Relaxed surfaces of BeAs2O6 (C2/c)

Miller indices refer to the conventional cell with roughly a = 10.2 Å, b = 10.2 Å, c = 5.2 Å, beta = 120.0°. A slab's termination, or an adsorbate's site, needn't be the most stable one. Unless it was free, the lattice is the bulk crystal's, which may come from another functional.

A (11-1) slab (12 As, 6 Be and 36 O atoms), relaxed in r2SCAN+rVV10:
54
Lattice="7.2708 0 0 1.8573 7.1533 0 0 0 26.3073" pbc="T T F"
O 5.226 4.807 6.707
O 1.356 2.04 7.011
Be 2.515 1.125 7.564
O 3.962 1.731 7.625
O 8.16 4.758 7.658
As 7.992 3.167 8.02
As 4.945 5.563 8.097
O 3.958 6.928 8.086
O 6.289 0.213 8.229
As 5.304 1.481 8.548
O 6.35 2.879 8.512
Be 7.736 5.9 8.77
O 3.905 4.394 9.09
O 6.201 5.871 9.182
O 1.635 2.945 9.538
As 2.5 4.399 10.005
O 8.719 5.644 10.092
O 4.699 1.654 10.185
O 3.113 3.938 11.542
O 6.777 0.685 11.678
As 5.552 1.768 11.698
O 5.922 3.331 12.055
O 3.757 7.116 12.336
O 4.243 1.367 12.776
Be 0.361 0.082 12.915
O 6.16 5.76 12.992
As 5.198 7.078 13.128
As 2.698 4.4 13.18
O 1.736 5.718 13.315
Be 5.678 4.243 13.393
O 1.796 2.958 13.531
O 4.14 4.362 13.971
O 7.388 0.994 14.252
As 7.758 2.557 14.609
O 6.533 3.64 14.63
O 2.926 0.387 14.765
O 1.34 2.671 16.122
O 6.448 5.834 16.216
As 5.396 7.079 16.303
O 4.404 1.38 16.77
O 1.695 5.607 17.125
O 3.991 7.084 17.218
Be 7.431 5.579 17.537
O 6.96 1.446 17.796
As 8.005 2.844 17.76
O 7.021 4.112 18.079
O 3.939 4.55 18.221
As 2.951 5.916 18.21
As 5.318 1.158 18.287
O 7.007 6.72 18.65
O 2.077 2.594 18.683
Be 3.524 3.2 18.743
O 4.683 2.285 19.296
O 2.67 6.671 19.601
